Relaxed structures from a DFT study of interstitial H in amorphous In-Ga-Zn oxide (In:Ga:Zn = 1:1:2)

They can include metastable forms and reference structures, such as a clean host or a free molecule. Learned potentials proposed many of the starting structures, and made any amorphous part.

A periodic cell (Ga18HIn18O90Zn36, charge -1), relaxed in HSE06:
163
Lattice="12.6079 0 0 0 12.6079 0 0 0 12.6079" pbc="T T T"
O 9.853 0.174 0.142
Zn 7.938 3.721 0.099
O 1.698 6.135 0.062
O 5.151 9.854 0.119
Zn 9.126 10.997 0.052
O 3.332 12.004 0.067
O 10.973 9.663 0.194
Zn 5.392 11.991 0.19
O 11.648 6.909 0.346
O 8.197 9.356 0.406
O 1.471 10.059 0.428
In 9.767 7.831 0.659
O 2.552 3.194 0.779
O 7.263 11.986 0.815
Zn 11.69 0.433 0.969
In 2.589 1.074 0.989
O 7.701 5.531 1.008
Ga 6.173 6.471 0.956
Zn 3.47 10.244 1.244
Zn 3.015 6.775 1.272
Ga 12.459 9.889 1.274
Ga 8.464 0.683 1.386
Ga 0.326 6.205 1.387
Ga 10.744 3.82 1.537
O 12.535 4.42 1.474
O 4.577 5.713 1.549
Zn 6.71 10.064 1.516
O 8.054 2.432 1.578
O 4.575 1.488 1.707
In 4.588 3.619 1.793
O 11.389 2.115 1.919
O 12.098 11.483 2.099
O 6.248 7.879 2.177
O 3.293 8.481 2.245
O 12.501 8.673 2.619
O 4.693 11.18 2.64
In 0.947 3.096 2.701
O 1.566 6.399 2.733
O 9.631 8.004 2.661
O 1.458 1.093 2.77
O 9.901 4.816 2.766
O 9.397 0.19 2.891
Zn 7.999 5.002 2.873
Ga 4.922 0.337 3.15
Ga 4.714 7.789 3.234
O 6.149 3.954 3.34
Zn 7.3 2.348 3.438
O 2.938 3.563 3.43
Zn 1.614 8.298 3.399
O 7.319 10.234 3.434
O 6.617 0.597 3.727
In 7.812 8.263 3.71
In 10.53 1.722 3.824
Ga 10.994 8.312 3.888
Ga 12.197 11.299 3.918
Zn 8.134 11.917 4.019
Zn 2.518 5.332 4.056
O 12.045 3.406 4.188
O 7.487 6.275 4.344
O 4.15 6.363 4.318
Zn 10.905 5.105 4.352
Zn 5.569 10.587 4.444
Ga 1.829 0.424 4.5
O 3.679 0.686 4.481
O 8.865 2.729 4.491
O 11.823 6.808 4.525
O 1.365 11.246 4.561
O 11.824 0.314 4.672
O 5.277 8.713 4.689
O 11.263 9.956 4.734
Zn 3.54 2.527 5.078
In 5.798 5.138 5.105
O 9.304 8.282 5.242
O 1.939 8.296 5.294
O 1.438 4.954 5.704
O 1.638 1.854 5.794
O 8.951 11.806 5.813
O 5.711 11.632 6.047
In 0.051 3.196 6.119
O 4.507 3.805 6.145
O 10.042 4.986 6.096
In 0.622 6.853 6.061
Zn 9.795 10.014 6.083
In 8.642 6.569 6.214
In 4.052 7.821 6.198
Zn 1.922 10.175 6.167
Zn 10.718 0.029 6.268
O 10.795 1.984 6.515
In 8.806 3.192 6.494
H 5.103 6.37 6.641
O 7.244 4.853 6.725
Zn 7.325 12.548 6.764
Zn 3.042 4.863 6.961
O 3.749 9.716 6.95
O 7.316 1.838 7.103
Ga 4.265 11.988 7.098
O 7.011 7.782 7.235
O 2.302 11.968 7.263
O 4.197 1.242 7.362
Zn 5.588 2.562 7.466
O 2.68 6.732 7.557
O 11.884 7.002 7.591
O 11.181 11.488 7.762
In 2.228 1.479 7.916
O 12.186 3.808 8.023
Zn 7.401 9.412 8.046
O 9.423 9.538 7.961
Zn 10.691 5.143 8.058
O 1.191 9.611 8.123
O 2.422 3.653 8.339
In 6.856 6.094 8.406
O 9.144 6.47 8.396
O 7.618 11.337 8.383
O 9.407 3.462 8.527
Zn 10.371 7.992 8.523
In 10.962 1.951 8.623
In 0.437 11.517 8.726
O 0.362 1.035 8.796
Zn 0.525 7.955 8.769
Ga 9.521 11.321 8.806
In 3.17 9.942 8.933
O 4.613 11.474 8.895
Zn 0.879 4.561 9.208
O 9.588 0.499 9.274
O 5.067 5.886 9.332
O 5.676 3.021 9.459
Zn 7.773 3.187 9.476
Zn 3.761 3.226 9.743
In 3.161 6.556 9.651
Zn 6.343 11.495 9.789
O 1.103 6.417 9.872
O 11.631 8.384 10.039
O 6.522 9.413 10.142
O 2.728 1.635 10.175
O 7.398 5.087 10.236
O 11.049 5.311 10.206
O 2.241 11.382 10.164
O 3.685 8.475 10.31
Zn 3.773 0.039 10.361
Zn 9.163 5.846 10.428
O 9.488 10.511 10.578
Zn 0.744 1.647 10.738
O 11.281 2.103 10.732
O 12.387 11.19 10.748
O 3.473 4.796 10.95
Ga 5.58 5.103 10.984
Zn 8.149 9.004 11.038
Ga 11.187 9.871 10.982
O 5.623 0.209 11.05
Zn 9.524 1.136 11.09
O 0.668 3.747 11.101
Zn 12.12 6.756 11.089
Zn 6.077 2.063 11.242
O 8.01 2.344 11.226
Ga 11.353 3.838 11.243
O 9.226 7.485 11.332
Ga 5.247 8.685 11.302
O 5.65 6.919 11.847
Ga 1.41 11.427 11.802
Ga 2.073 4.42 12.11
O 5.724 3.75 12.316
O 0.816 0.541 12.428
O 10.055 4.055 12.496

A periodic cell (Ga18HIn18O90Zn36, charge -1), relaxed in r2SCAN:
163
Lattice="12.6079 0 0 0 12.6079 0 0 0 12.6079" pbc="T T T"
O 9.851 0.097 0.095
Zn 7.805 3.631 0.129
O 1.618 6.244 0.109
O 3.302 11.996 0.104
O 10.969 9.629 0.156
O 5.083 9.817 0.217
Zn 5.35 11.925 0.178
O 11.529 6.811 0.289
O 8.131 9.314 0.276
O 1.512 10 0.431
In 9.714 7.874 0.612
O 7.247 11.964 0.741
Zn 11.68 0.389 0.921
O 2.492 3.273 0.854
O 7.675 5.519 0.91
In 2.547 1.084 1.017
Ga 6.164 6.513 0.985
Ga 12.469 9.803 1.218
Ga 8.475 0.622 1.344
Zn 2.99 6.761 1.311
Zn 3.426 10.23 1.342
Ga 10.74 3.854 1.441
O 12.495 4.535 1.525
Ga 0.235 6.384 1.506
Zn 6.716 9.982 1.466
O 8.085 2.378 1.562
O 4.532 1.507 1.719
O 4.592 5.776 1.721
O 11.312 2.122 1.771
In 4.563 3.631 1.832
O 12.136 11.406 2.051
O 6.271 7.875 2.226
O 3.306 8.434 2.356
O 12.519 8.38 2.401
O 9.503 8.035 2.626
In 1.056 3.26 2.704
O 9.852 4.793 2.695
O 4.611 11.199 2.677
O 1.387 1.192 2.775
Zn 7.982 5.05 2.791
O 1.641 6.296 2.807
O 9.416 0.145 2.853
Ga 4.864 0.357 3.172
O 6.226 3.929 3.266
Ga 4.739 7.697 3.303
O 7.308 10.296 3.309
Zn 7.356 2.308 3.411
Zn 1.604 8.241 3.422
O 3.038 3.616 3.545
O 6.59 0.599 3.699
In 10.576 1.694 3.723
Ga 10.904 8.206 3.815
In 7.742 8.358 3.896
Ga 12.189 11.254 3.878
Zn 8.127 11.922 3.998
O 12.077 3.346 4.152
Zn 2.616 5.378 4.223
Zn 10.901 4.959 4.253
O 7.502 6.248 4.33
O 11.78 6.677 4.342
Zn 5.58 10.625 4.374
Ga 1.712 0.468 4.499
O 3.593 0.68 4.483
O 8.913 2.699 4.465
O 1.351 11.244 4.527
O 11.868 0.292 4.628
O 4.29 6.378 4.637
O 11.212 9.883 4.593
O 5.423 8.714 4.666
In 5.901 4.975 5.068
Zn 3.553 2.465 5.221
O 9.457 8.084 5.226
O 1.703 8.339 5.3
O 1.587 1.896 5.82
O 1.413 5.001 5.799
H 7.601 9.639 5.779
O 9.003 11.856 5.759
In 0.441 6.86 5.973
Zn 9.669 9.959 5.967
O 5.671 11.673 5.974
In 12.59 3.246 6.144
O 10.226 4.778 6.097
In 8.816 6.316 6.07
Zn 1.868 10.145 6.128
O 4.557 3.826 6.201
Zn 10.773 12.587 6.24
In 4.471 7.941 6.4
O 10.817 1.922 6.539
In 8.86 3.046 6.499
O 7.273 4.861 6.718
Zn 7.31 12.51 6.7
O 3.724 9.82 6.861
O 7.284 1.798 7.04
Zn 3.075 4.89 6.98
Ga 4.195 11.984 7.006
O 4.136 1.276 7.225
O 2.219 11.989 7.26
O 6.35 7.781 7.393
Zn 7.359 9.474 7.418
Zn 5.584 2.505 7.516
O 3.138 6.755 7.532
O 11.815 6.948 7.599
O 11.183 11.455 7.759
In 2.193 1.5 7.93
O 9.373 9.483 7.882
O 12.17 3.762 8.105
O 1.215 9.571 8.117
Zn 10.632 5.099 8.183
O 9.044 6.508 8.181
O 7.585 11.3 8.287
O 2.463 3.683 8.362
O 9.381 3.421 8.547
In 6.968 6.106 8.493
Zn 10.29 7.964 8.559
In 10.967 1.878 8.65
Zn 0.487 7.945 8.725
Ga 9.47 11.26 8.736
In 0.45 11.491 8.723
O 4.594 11.525 8.811
O 0.357 1.018 8.858
In 3.193 9.939 8.907
Zn 0.905 4.561 9.197
O 9.552 0.446 9.263
O 5.132 5.736 9.359
O 5.683 2.924 9.479
Zn 7.757 3.174 9.514
In 3.245 6.546 9.657
Zn 6.326 11.402 9.716
Zn 3.775 3.263 9.799
O 1.145 6.419 9.792
O 11.617 8.361 10.007
O 2.74 1.653 10.183
O 11.001 5.322 10.192
O 6.428 9.455 10.225
O 2.273 11.375 10.167
Zn 3.783 0.048 10.306
O 3.662 8.481 10.324
O 7.447 5.047 10.353
O 9.467 10.453 10.51
Zn 0.756 1.628 10.765
O 11.262 2.068 10.776
O 12.416 11.161 10.763
Zn 8.102 8.92 10.876
Ga 11.179 9.866 10.947
O 5.605 0.123 11.027
O 3.446 4.82 11.028
Zn 9.168 5.595 11.037
Zn 9.49 1.084 11.074
O 0.668 3.759 11.116
Ga 5.601 5.089 11.054
Zn 12.132 6.75 11.071
Zn 6.046 1.966 11.246
O 7.977 2.289 11.25
Ga 11.374 3.823 11.188
O 9.218 7.453 11.237
Ga 5.197 8.704 11.361
Ga 1.463 11.4 11.819
O 5.581 6.906 11.884
Ga 2.003 4.513 12.171
O 0.812 0.521 12.429
O 5.683 3.698 12.353
O 10 4.148 12.39
Zn 8.993 10.982 12.512

A periodic cell (Ga18HIn18O90Zn36, charge -1), relaxed in HSE06:
163
Lattice="12.6079 0 0 0 12.6079 0 0 0 12.6079" pbc="T T T"
O 9.847 0.118 0.091
Zn 7.757 3.607 0.137
O 1.645 6.208 0.116
O 10.997 9.645 0.145
O 3.303 11.998 0.135
O 5.09 9.815 0.224
Zn 5.348 11.917 0.152
O 11.569 6.837 0.292
O 8.169 9.334 0.298
O 1.515 10.013 0.445
In 9.762 7.909 0.616
O 7.242 11.964 0.738
O 2.491 3.25 0.84
Zn 11.683 0.391 0.923
O 7.634 5.479 0.92
In 2.548 1.08 1.026
Ga 6.138 6.484 1
Ga 12.478 9.824 1.231
Ga 8.466 0.618 1.34
Zn 2.993 6.758 1.335
Ga 10.733 3.84 1.441
Zn 3.441 10.233 1.361
O 12.491 4.511 1.529
Ga 0.257 6.34 1.479
Zn 6.738 10.001 1.461
O 8.069 2.365 1.566
O 4.515 1.508 1.746
O 4.571 5.728 1.699
O 11.309 2.118 1.786
In 4.545 3.613 1.839
O 12.134 11.42 2.061
O 6.248 7.843 2.239
O 3.306 8.429 2.38
O 12.492 8.433 2.434
O 9.509 8.013 2.614
In 1.032 3.234 2.703
O 9.842 4.761 2.694
O 4.604 11.189 2.717
O 9.407 0.142 2.841
O 1.393 1.186 2.778
Zn 7.975 5.026 2.789
O 1.611 6.32 2.806
Ga 4.86 0.346 3.185
O 6.201 3.901 3.282
Ga 4.735 7.717 3.336
O 7.316 10.265 3.317
Zn 7.348 2.288 3.421
Zn 1.581 8.256 3.423
O 2.994 3.626 3.525
O 6.585 0.578 3.7
In 10.563 1.682 3.717
Ga 10.902 8.221 3.806
In 7.749 8.323 3.853
Ga 12.168 11.258 3.886
Zn 8.132 11.91 3.99
O 12.077 3.34 4.161
Zn 10.893 4.949 4.249
Zn 2.604 5.392 4.209
O 7.491 6.23 4.32
O 11.744 6.681 4.345
Zn 5.6 10.611 4.399
Ga 1.717 0.46 4.501
O 3.587 0.692 4.485
O 8.916 2.674 4.468
O 1.324 11.253 4.548
O 11.84 0.295 4.624
O 4.288 6.377 4.63
O 11.17 9.897 4.587
O 5.441 8.7 4.7
In 5.89 4.974 5.058
Zn 3.523 2.487 5.189
O 9.415 8.075 5.207
O 1.645 8.341 5.304
O 1.579 1.888 5.822
O 1.407 5.013 5.791
H 7.609 9.684 5.787
O 8.997 11.879 5.757
In 0.411 6.848 5.949
Zn 9.614 9.96 5.944
O 5.657 11.68 5.987
In 12.592 3.234 6.141
O 10.188 4.781 6.084
In 8.792 6.312 6.06
Zn 1.861 10.131 6.143
O 4.544 3.824 6.172
Zn 10.77 12.587 6.25
In 4.507 7.949 6.437
In 8.873 3.034 6.493
O 10.827 1.926 6.551
O 7.241 4.89 6.715
Zn 7.309 12.513 6.706
O 3.712 9.798 6.877
O 7.287 1.813 7.014
Zn 3.071 4.897 6.97
Ga 4.191 11.988 7.022
O 4.135 1.269 7.256
O 2.227 11.99 7.274
O 6.363 7.799 7.429
Zn 7.378 9.484 7.432
Zn 5.583 2.508 7.488
O 3.188 6.75 7.536
O 11.831 6.958 7.59
O 11.201 11.479 7.78
In 2.196 1.505 7.924
O 9.393 9.503 7.877
O 12.171 3.774 8.084
O 1.218 9.587 8.142
Zn 10.613 5.091 8.175
O 9.042 6.515 8.161
O 2.457 3.683 8.343
O 7.602 11.313 8.302
O 9.383 3.415 8.53
In 6.973 6.11 8.492
Zn 10.305 7.97 8.512
In 10.977 1.881 8.648
Zn 0.488 7.951 8.725
Ga 9.486 11.271 8.738
In 0.462 11.505 8.729
O 4.597 11.5 8.811
O 0.369 1.027 8.851
In 3.187 9.94 8.915
Zn 0.907 4.568 9.185
O 9.57 0.456 9.263
O 5.151 5.757 9.373
O 5.69 2.937 9.451
Zn 7.763 3.194 9.511
In 3.262 6.551 9.653
Zn 6.326 11.378 9.717
Zn 3.78 3.272 9.771
O 1.169 6.428 9.781
O 11.61 8.363 9.999
O 2.75 1.659 10.163
O 11.006 5.322 10.188
O 2.291 11.374 10.18
Zn 3.79 0.056 10.272
O 7.456 5.061 10.346
O 3.68 8.481 10.315
O 6.447 9.448 10.262
O 9.489 10.458 10.511
Zn 0.771 1.632 10.759
O 11.273 2.083 10.759
O 12.443 11.154 10.756
Zn 8.128 8.927 10.908
Ga 11.201 9.872 10.936
O 5.602 0.124 11.015
O 3.45 4.82 11.003
Zn 9.501 1.108 11.067
O 0.678 3.765 11.107
Ga 5.613 5.095 11.052
Zn 9.174 5.59 11.066
Zn 12.125 6.757 11.052
Zn 6.049 1.968 11.201
O 7.977 2.299 11.241
Ga 11.39 3.829 11.18
O 9.222 7.443 11.286
Ga 5.202 8.696 11.371
Ga 1.481 11.403 11.827
O 5.576 6.903 11.901
Ga 2.03 4.493 12.155
O 5.666 3.688 12.326
O 0.824 0.522 12.426
O 10.028 4.146 12.387
Zn 9.02 10.996 12.504

A periodic cell (Ga18HIn18O90Zn36, charge -1), relaxed in r2SCAN:
163
Lattice="12.6079 0 0 0 12.6079 0 0 0 12.6079" pbc="T T T"
O 9.879 0.158 0.111
Zn 7.798 3.609 0.12
O 1.749 6.11 0.143
O 11.019 9.675 0.167
Zn 5.404 12.006 0.156
O 11.717 6.899 0.345
O 5.255 9.928 0.276
O 8.257 9.346 0.362
O 1.508 10.096 0.427
Zn 3.292 7.149 0.581
In 9.854 7.869 0.689
O 2.581 3.216 0.767
O 7.28 12.016 0.789
Zn 11.731 0.479 0.893
In 2.593 1.068 0.96
Ga 6.314 6.387 1.045
O 7.777 5.358 1.07
Ga 12.493 9.95 1.248
Zn 3.457 10.239 1.244
O 12.588 4.335 1.274
Ga 8.524 0.66 1.373
Ga 10.773 3.846 1.397
Ga 0.391 6.147 1.402
Zn 6.833 10.081 1.481
O 8.086 2.402 1.598
O 4.572 5.892 1.628
O 4.563 1.514 1.707
O 11.249 2.117 1.827
In 4.536 3.69 1.767
O 12.047 11.531 2.059
O 6.302 7.837 2.191
O 3.288 8.382 2.208
O 10.075 4.963 2.62
O 12.521 8.727 2.601
O 1.438 1.155 2.747
In 1.03 3.192 2.667
O 9.576 8.111 2.696
O 4.468 11.26 2.675
Zn 8.179 4.802 2.921
O 9.34 0.222 2.965
O 1.243 6.267 3.008
Ga 4.683 7.539 3.148
Ga 4.817 0.399 3.173
O 6.117 3.873 3.255
Zn 1.656 8.203 3.318
Zn 7.241 2.255 3.407
O 7.259 10.284 3.381
O 2.984 3.64 3.466
O 6.508 0.571 3.834
In 10.5 1.805 3.784
In 7.697 8.266 3.757
Ga 11.036 8.432 3.753
Ga 12.123 11.351 3.88
O 12.068 3.429 4.12
Zn 8.067 11.913 4.051
Zn 11.016 5.129 4.246
Zn 2.54 5.398 4.153
Zn 5.421 10.517 4.177
O 7.59 6.155 4.277
O 8.807 2.965 4.353
Ga 1.727 0.477 4.51
O 3.606 0.689 4.545
O 4.26 6.306 4.549
O 1.285 11.284 4.501
O 11.802 0.377 4.644
O 5.342 8.64 4.562
O 11.467 6.949 4.708
O 11.135 10.02 4.696
In 5.908 4.982 5.028
Zn 3.515 2.545 5.107
O 1.836 8.305 5.228
O 8.898 8.401 5.436
O 1.587 1.958 5.76
O 1.378 5.029 5.786
O 8.922 11.826 5.824
In 8.874 6.44 6.031
In 0.5 6.934 5.998
O 5.747 11.505 6.019
In 12.59 3.307 6.115
O 10.225 4.85 6.075
Zn 9.739 10.019 6.128
Zn 1.782 10.145 6.054
Zn 10.716 0.028 6.242
O 4.564 3.791 6.162
In 4.337 8.001 6.307
O 10.726 1.991 6.465
In 8.821 3.189 6.454
H 5.884 10.677 6.504
O 7.268 4.934 6.692
O 3.681 9.98 6.692
Zn 7.417 12.599 6.845
Zn 3.095 4.896 6.943
O 7.285 1.862 6.975
Ga 4.043 11.915 7.055
O 2.106 12.082 7.192
O 4.18 1.166 7.282
O 3.146 6.732 7.446
O 6.296 7.904 7.356
Zn 5.549 2.5 7.472
O 11.862 6.961 7.644
O 11.109 11.452 7.728
In 2.19 1.536 7.88
O 1.11 9.616 7.929
Zn 7.356 9.304 8.034
O 9.325 9.481 8.018
O 12.183 3.788 8.083
Zn 10.663 5.149 8.163
O 9.046 6.565 8.173
O 2.469 3.662 8.291
O 7.549 11.285 8.346
In 6.96 6.154 8.436
O 9.386 3.468 8.51
In 10.95 1.937 8.609
Zn 10.353 7.958 8.586
In 0.454 11.511 8.642
Zn 0.557 7.992 8.739
O 0.319 1.043 8.795
Ga 9.475 11.296 8.806
O 4.567 11.384 8.8
In 3.196 9.69 8.934
Zn 0.966 4.63 9.134
O 9.519 0.496 9.246
O 5.691 2.991 9.411
O 5.166 5.968 9.394
Zn 7.771 3.216 9.492
Zn 3.772 3.291 9.75
In 3.299 6.894 9.675
O 1.193 6.451 9.8
Zn 6.265 11.39 9.773
O 11.666 8.39 10.024
O 2.758 1.638 10.116
O 2.252 11.303 10.08
O 11.039 5.359 10.188
O 6.479 9.381 10.248
O 7.479 5.056 10.282
Zn 3.75 12.595 10.254
O 9.483 10.478 10.563
Zn 0.771 1.644 10.693
O 11.269 2.097 10.743
O 12.394 11.226 10.708
O 3.527 4.854 10.94
O 5.594 0.17 10.981
O 0.736 3.75 11.021
Ga 5.633 5.168 11.02
Zn 9.182 5.591 11.012
Zn 8.161 8.893 11.015
Ga 11.218 9.89 10.951
Zn 9.505 1.138 11.073
Zn 12.198 6.765 11.069
Zn 6.019 2.028 11.175
O 7.965 2.305 11.231
Ga 11.446 3.851 11.163
O 9.31 7.435 11.345
O 3.616 8.032 11.499
Ga 5.342 8.636 11.549
Ga 1.456 11.422 11.735
O 6.044 6.885 11.91
Ga 2.116 4.447 12.073
O 5.702 3.745 12.32
O 10.044 4.146 12.35
O 0.833 0.55 12.383
Zn 9.13 11.002 12.569
O 3.346 12.008 12.604

A periodic cell (Ga18HIn18O90Zn36, charge -1), relaxed in HSE06:
163
Lattice="12.6079 0 0 0 12.6079 0 0 0 12.6079" pbc="T T T"
O 3.345 12.022 0.028
O 9.875 0.177 0.106
Zn 7.749 3.585 0.132
O 1.753 6.09 0.141
O 11.051 9.685 0.15
Zn 5.395 12.001 0.13
O 11.734 6.9 0.342
O 5.265 9.928 0.293
O 8.298 9.376 0.383
O 1.521 10.114 0.434
Zn 3.294 7.128 0.596
In 9.894 7.896 0.683
O 2.585 3.204 0.753
O 7.264 12.03 0.783
Zn 11.735 0.485 0.893
In 2.59 1.077 0.97
O 7.746 5.332 1.071
Ga 6.291 6.365 1.061
Ga 12.51 9.968 1.246
O 12.584 4.331 1.306
Zn 3.473 10.24 1.265
Ga 8.512 0.656 1.363
Ga 10.77 3.844 1.392
Ga 0.401 6.136 1.394
Zn 6.86 10.12 1.474
O 8.079 2.391 1.606
O 4.56 5.849 1.61
O 4.543 1.524 1.733
O 11.25 2.12 1.833
In 4.518 3.681 1.772
O 12.048 11.536 2.061
O 6.288 7.8 2.221
O 3.296 8.371 2.224
O 10.049 4.92 2.627
O 12.521 8.743 2.588
In 1.002 3.179 2.684
O 9.589 8.098 2.681
O 4.459 11.255 2.711
O 1.438 1.159 2.751
O 9.33 0.213 2.945
Zn 8.156 4.798 2.912
O 1.242 6.286 2.996
Ga 4.814 0.394 3.178
Ga 4.681 7.556 3.184
O 6.097 3.853 3.268
Zn 1.65 8.209 3.318
Zn 7.238 2.244 3.416
O 7.264 10.259 3.384
O 2.945 3.645 3.451
In 7.718 8.246 3.728
Ga 11.05 8.424 3.734
O 6.504 0.555 3.83
In 10.482 1.793 3.765
Ga 12.107 11.358 3.882
Zn 8.068 11.904 4.041
O 12.057 3.417 4.139
Zn 2.534 5.411 4.135
Zn 5.435 10.508 4.193
Zn 10.975 5.106 4.255
O 7.574 6.142 4.276
O 8.812 2.92 4.375
Ga 1.741 0.475 4.508
O 3.605 0.703 4.543
O 4.264 6.293 4.534
O 1.257 11.304 4.525
O 11.752 0.374 4.636
O 5.33 8.637 4.596
O 11.453 6.932 4.674
O 11.119 10.011 4.672
In 5.893 4.977 5.02
Zn 3.493 2.563 5.08
O 1.755 8.314 5.229
O 8.859 8.38 5.434
O 1.58 1.948 5.761
O 1.372 5.034 5.777
O 8.917 11.817 5.819
In 8.815 6.433 6.043
In 0.462 6.912 5.962
O 5.741 11.503 6.035
In 12.597 3.29 6.118
O 4.556 3.785 6.141
O 10.173 4.864 6.074
Zn 9.716 10.004 6.093
Zn 1.769 10.132 6.067
Zn 10.704 0.03 6.249
In 4.39 8.024 6.362
O 10.736 1.992 6.49
In 8.829 3.174 6.459
H 5.873 10.685 6.526
O 7.232 4.952 6.698
O 3.673 9.979 6.692
Zn 3.094 4.904 6.929
Zn 7.421 12.593 6.852
O 7.29 1.861 6.961
Ga 4.036 11.909 7.066
O 2.111 12.091 7.209
O 4.181 1.153 7.302
Zn 5.551 2.492 7.448
O 3.21 6.731 7.437
O 6.319 7.913 7.388
O 11.872 6.97 7.624
O 11.13 11.482 7.747
In 2.199 1.542 7.877
Zn 7.403 9.307 8.026
O 9.36 9.495 7.997
O 1.111 9.64 7.954
O 12.182 3.801 8.066
Zn 10.645 5.143 8.155
O 9.026 6.577 8.17
O 2.465 3.664 8.27
O 7.57 11.281 8.356
O 9.385 3.464 8.503
In 6.949 6.151 8.45
In 10.958 1.939 8.61
Zn 10.364 7.955 8.559
In 0.468 11.531 8.649
Zn 0.557 7.996 8.727
O 0.333 1.059 8.792
Ga 9.498 11.304 8.803
O 4.572 11.363 8.793
In 3.183 9.697 8.941
Zn 0.97 4.634 9.124
O 9.532 0.502 9.244
O 5.695 2.996 9.385
O 5.171 5.991 9.42
Zn 7.773 3.237 9.498
Zn 3.776 3.312 9.726
In 3.313 6.93 9.67
O 1.216 6.459 9.782
Zn 6.264 11.36 9.77
O 11.665 8.382 10.017
O 2.77 1.651 10.097
O 2.275 11.315 10.091
Zn 3.763 0.004 10.212
O 11.04 5.365 10.181
O 7.478 5.069 10.286
O 6.487 9.377 10.285
O 9.514 10.476 10.554
Zn 0.786 1.655 10.688
O 11.274 2.111 10.726
O 12.427 11.217 10.703
O 3.532 4.85 10.934
Ga 11.248 9.889 10.932
O 5.593 0.165 10.963
O 0.737 3.759 11.021
Ga 5.629 5.179 11.035
Zn 9.185 5.595 11.035
Zn 8.175 8.909 11.046
Zn 9.51 1.158 11.063
Zn 6.022 2.025 11.133
Ga 11.451 3.859 11.147
Zn 12.211 6.765 11.057
O 7.962 2.31 11.225
O 9.302 7.434 11.381
O 3.629 8.021 11.522
Ga 5.345 8.631 11.572
Ga 1.484 11.435 11.742
O 6.045 6.884 11.934
Ga 2.132 4.438 12.064
O 5.688 3.735 12.302
O 10.068 4.149 12.344
O 0.844 0.556 12.38
Zn 9.19 11.007 12.561
